Relaxed structures from a DFT study of these cases:
- atomic F on the Al(111) surface; 2.0 F atoms/nm²
- subsurface interstitial F under the Al(111) surface; 2.0 F atoms/nm²
- inward diffusion of F at the Al(111) surface; 2.0 F atoms/nm²
- outward diffusion of F at the Al(111) surface; 2.0 F atoms/nm²
- the transition state for diffusion of F into the Al(111) surface; 2.0 F atoms/nm²

They can include metastable forms, forms that only their symmetry keeps from distorting, and reference structures, such as a clean host or a free molecule. Many lattices were held, and may come from another functional. Learned potentials proposed many of the starting structures, and made any amorphous part.

A slab (42 Al and 1 F atoms), relaxed in rev-vdW-DF2 with the first 14 atoms held:
43
Lattice="7.553 0 0 -3.7765 6.5411 0 0 0 25.2" pbc="T T F"
Al 4.316 0.623 5.5
Al -0.54 1.557 5.5
Al 2.158 2.492 5.5
Al 4.856 3.426 5.5
Al 0 4.361 5.5
Al 2.697 5.295 5.5
Al -2.158 6.23 5.5
Al 5.935 0.311 7.831
Al 1.079 1.246 7.831
Al 3.776 2.18 7.831
Al -1.079 3.115 7.831
Al 1.618 4.049 7.831
Al 4.316 4.984 7.831
Al -0.54 5.918 7.831
Al 2.693 0.938 10.138
Al 5.398 1.864 10.135
Al 0.541 2.798 10.144
Al 3.241 3.736 10.137
Al -1.629 4.671 10.145
Al 1.074 5.618 10.14
Al 3.771 6.54 10.138
Al 4.309 0.617 12.536
Al -0.548 1.561 12.537
Al 2.149 2.503 12.544
Al 4.858 3.422 12.54
Al -0.01 4.363 12.541
Al 2.67 5.287 12.534
Al -2.156 6.236 12.534
Al 3.79 2.157 14.84
Al 4.293 4.987 14.794
Al 5.944 0.321 14.87
Al 1.09 1.234 14.858
Al -1.052 3.125 14.877
Al 1.596 4.046 14.934
Al -0.503 5.906 14.88
Al 3.272 3.69 17.144
Al -1.78 4.728 17.105
Al 7.495 0 17.259
Al 2.699 0.916 17.262
Al 5.424 1.896 17.254
Al 0.558 2.741 17.323
Al 1.097 5.658 17.325
F 0.621 4.234 18.547

A slab (42 Al and 1 F atoms), relaxed in rev-vdW-DF2 with the first 14 atoms held:
43
Lattice="7.553 0 0 -3.7765 6.5411 0 0 0 25.2" pbc="T T F"
Al 4.316 0.623 5.5
Al -0.54 1.557 5.5
Al 2.158 2.492 5.5
Al 4.856 3.426 5.5
Al 0 4.361 5.5
Al 2.697 5.295 5.5
Al -2.158 6.23 5.5
Al 5.935 0.311 7.831
Al 1.079 1.246 7.831
Al 3.776 2.18 7.831
Al -1.079 3.115 7.831
Al 1.618 4.049 7.831
Al 4.316 4.984 7.831
Al -0.54 5.918 7.831
Al 2.702 0.94 10.137
Al 5.389 1.861 10.141
Al 0.545 2.807 10.145
Al 3.24 3.733 10.14
Al -1.62 4.676 10.136
Al 1.079 5.602 10.137
Al -3.769 6.531 10.142
Al 4.322 0.618 12.537
Al -0.537 1.547 12.543
Al 2.156 2.484 12.537
Al 4.879 3.404 12.534
Al -0.004 4.348 12.544
Al 2.692 5.294 12.534
Al -2.156 6.232 12.539
Al 4.323 4.962 14.793
Al -0.525 5.943 14.841
Al 5.929 0.35 14.882
Al 1.056 1.263 14.877
Al 3.764 2.184 14.868
Al -1.066 3.099 14.932
Al 1.627 4.063 14.86
Al -1.598 4.724 17.138
Al 3.808 6.367 17.106
Al 2.658 0.942 17.256
Al 5.339 1.857 17.319
Al 0.584 2.848 17.319
Al 3.262 3.681 17.261
Al 1.091 5.615 17.262
F -0.743 2.161 18.54

A slab (42 Al and 1 F atoms), relaxed in rev-vdW-DF2 with the first 14 atoms held:
43
Lattice="7.553 0 0 -3.7765 6.5411 0 0 0 25.2" pbc="T T F"
Al 4.316 0.623 5.5
Al -0.54 1.557 5.5
Al 2.158 2.492 5.5
Al 4.856 3.426 5.5
Al 0 4.361 5.5
Al 2.697 5.295 5.5
Al -2.158 6.23 5.5
Al 5.935 0.311 7.831
Al 1.079 1.246 7.831
Al 3.776 2.18 7.831
Al -1.079 3.115 7.831
Al 1.618 4.049 7.831
Al 4.316 4.984 7.831
Al -0.54 5.918 7.831
Al -0.001 0.001 10.122
Al 0.497 2.811 10.08
Al -1.592 4.706 10.08
Al 1.094 5.567 10.08
Al 2.686 0.934 10.152
Al 5.401 1.861 10.152
Al 3.241 3.748 10.152
Al 4.414 0.398 12.434
Al 1.909 2.522 12.437
Al 5.003 3.63 12.436
Al -0.629 1.528 12.531
Al -0.001 4.364 12.55
Al 2.769 5.238 12.529
Al -2.144 6.326 12.531
F 3.776 2.185 13.076
Al 5.927 0.295 14.883
Al 1.061 1.266 14.883
Al -1.101 3.112 14.888
Al 1.635 4.041 14.889
Al 4.335 4.996 14.882
Al -0.538 5.945 14.888
Al 3.776 2.186 15.26
Al 7.547 0.008 17.298
Al 0.536 2.819 17.306
Al -1.617 4.678 17.306
Al 1.07 5.611 17.312
Al 2.665 0.913 17.473
Al 5.43 1.869 17.477
Al 3.223 3.783 17.477

A slab (42 Al and 1 F atoms), relaxed in rev-vdW-DF2 with the first 14 atoms held:
43
Lattice="7.553 0 0 -3.7765 6.5411 0 0 0 25.2" pbc="T T F"
Al 4.316 0.623 5.5
Al -0.54 1.557 5.5
Al 2.158 2.492 5.5
Al 4.856 3.426 5.5
Al 0 4.361 5.5
Al 2.697 5.295 5.5
Al -2.158 6.23 5.5
Al 5.935 0.311 7.831
Al 1.079 1.246 7.831
Al 3.776 2.18 7.831
Al -1.079 3.115 7.831
Al 1.618 4.049 7.831
Al 4.316 4.984 7.831
Al -0.54 5.918 7.831
Al 3.776 6.54 10.148
Al 2.699 0.934 10.154
Al 5.393 1.871 10.154
Al 0.545 2.804 10.152
Al 3.236 3.735 10.154
Al -1.621 4.666 10.152
Al 1.074 5.611 10.152
Al -0.548 1.56 12.54
Al 2.696 5.287 12.54
Al -2.153 6.232 12.541
Al 4.32 0.621 12.567
Al 2.153 2.486 12.567
Al 4.852 3.432 12.567
Al -0.001 4.359 12.557
Al 5.958 0.295 14.893
Al 1.048 1.227 14.89
Al 3.772 2.179 14.864
Al -1.088 3.108 14.87
Al 1.621 4.045 14.87
Al 4.31 5.013 14.894
Al -0.544 5.922 14.87
Al 2.668 0.926 17.238
Al 5.4 1.847 17.242
Al 0.515 2.785 17.243
Al 3.236 3.751 17.244
Al -1.63 4.686 17.246
Al 1.091 5.595 17.247
Al 3.769 6.535 17.897
F 0.009 0.03 19.595

A slab (42 Al and 1 F atoms), relaxed in rev-vdW-DF2 with the first 14 atoms held:
43
Lattice="7.553 0 0 -3.7765 6.5411 0 0 0 25.2" pbc="T T F"
Al 4.316 0.623 5.5
Al -0.54 1.557 5.5
Al 2.158 2.492 5.5
Al 4.856 3.426 5.5
Al 0 4.361 5.5
Al 2.697 5.295 5.5
Al -2.158 6.23 5.5
Al 5.935 0.311 7.831
Al 1.079 1.246 7.831
Al 3.776 2.18 7.831
Al -1.079 3.115 7.831
Al 1.618 4.049 7.831
Al 4.316 4.984 7.831
Al -0.54 5.918 7.831
Al 0.004 0.002 10.139
Al 2.704 0.946 10.126
Al 5.396 1.866 10.141
Al 0.539 2.805 10.142
Al -1.632 4.67 10.125
Al 1.088 5.597 10.124
Al 3.237 3.736 10.158
Al 4.348 0.575 12.47
Al -0.538 1.556 12.52
Al -0.05 4.358 12.467
Al -2.129 6.28 12.47
Al 2.155 2.507 12.562
Al 4.851 3.413 12.561
Al 2.723 5.293 12.558
Al 3.87 1.98 14.805
Al 1.417 4.073 14.803
Al 4.451 5.155 14.807
Al -0.53 5.915 14.845
Al 6.01 0.252 14.867
Al 1.102 1.334 14.873
Al -1.153 3.086 14.867
F 3.252 3.745 15.74
Al 0.035 0.033 17.273
Al 2.718 0.952 17.278
Al 5.416 1.843 17.266
Al 0.518 2.822 17.272
Al -1.617 4.688 17.283
Al 1.089 5.602 17.276
Al 3.251 3.747 17.835

A slab (42 Al and 1 F atoms), relaxed in rev-vdW-DF2 with the first 14 atoms held:
43
Lattice="7.553 0 0 -3.7765 6.5411 0 0 0 25.2" pbc="T T F"
Al 4.316 0.623 5.5
Al -0.54 1.557 5.5
Al 2.158 2.492 5.5
Al 4.856 3.426 5.5
Al 0 4.361 5.5
Al 2.697 5.295 5.5
Al -2.158 6.23 5.5
Al 5.935 0.311 7.831
Al 1.079 1.246 7.831
Al 3.776 2.18 7.831
Al -1.079 3.115 7.831
Al 1.618 4.049 7.831
Al 4.316 4.984 7.831
Al -0.54 5.918 7.831
Al 0.023 0.027 10.076
Al 5.391 1.88 10.147
Al 0.534 2.8 10.144
Al 3.246 3.705 10.076
Al -1.612 4.671 10.144
Al 1.045 5.616 10.075
Al 2.699 0.935 10.154
Al 2.695 5.299 12.229
Al 4.316 0.654 12.565
Al -0.558 1.555 12.559
Al 2.13 2.49 12.557
Al 4.852 3.447 12.566
Al 0.012 4.36 12.562
Al -2.143 6.216 12.555
F 2.703 5.296 14.28
Al 1.045 1.158 14.908
Al 3.703 2.267 14.915
Al -0.441 5.948 14.905
Al 5.826 0.551 15.022
Al -1.081 3.127 14.962
Al 1.466 3.853 15.019
Al 4.567 4.972 15.025
Al 2.717 0.93 17.298
Al 3.224 3.748 17.334
Al 1.108 5.625 17.332
Al -3.76 6.524 17.328
Al 5.387 1.899 17.43
Al 0.544 2.776 17.425
Al -1.583 4.675 17.427

A slab (42 Al and 1 F atoms), relaxed in rev-vdW-DF2 with the first 14 atoms held:
43
Lattice="7.553 0 0 -3.7765 6.5411 0 0 0 25.2" pbc="T T F"
Al 4.316 0.623 5.5
Al -0.54 1.557 5.5
Al 2.158 2.492 5.5
Al 4.856 3.426 5.5
Al 0 4.361 5.5
Al 2.697 5.295 5.5
Al -2.158 6.23 5.5
Al 5.935 0.311 7.831
Al 1.079 1.246 7.831
Al 3.776 2.18 7.831
Al -1.079 3.115 7.831
Al 1.618 4.049 7.831
Al 4.316 4.984 7.831
Al -0.54 5.918 7.831
Al 2.709 0.923 10.124
Al 5.4 1.871 10.143
Al 0.548 2.816 10.124
Al 3.239 3.734 10.142
Al -1.62 4.671 10.14
Al 3.763 6.538 10.121
Al 1.079 5.606 10.162
Al -0.506 1.604 12.47
Al 2.189 2.446 12.47
Al 4.864 3.425 12.525
Al -2.209 6.23 12.467
Al 4.334 0.62 12.56
Al -0.001 4.375 12.56
Al 2.694 5.28 12.559
Al 6.064 0.474 14.799
Al 1.076 1.245 14.842
Al 1.708 3.856 14.809
Al -0.749 5.946 14.804
Al 3.845 2.126 14.862
Al -1.054 3.199 14.865
Al 4.241 4.956 14.863
F 1.092 5.614 15.74
Al -0.001 0.015 17.277
Al 2.705 0.926 17.269
Al 5.421 1.901 17.257
Al 0.561 2.812 17.272
Al 3.254 3.713 17.264
Al -1.64 4.686 17.266
Al 1.083 5.619 17.842
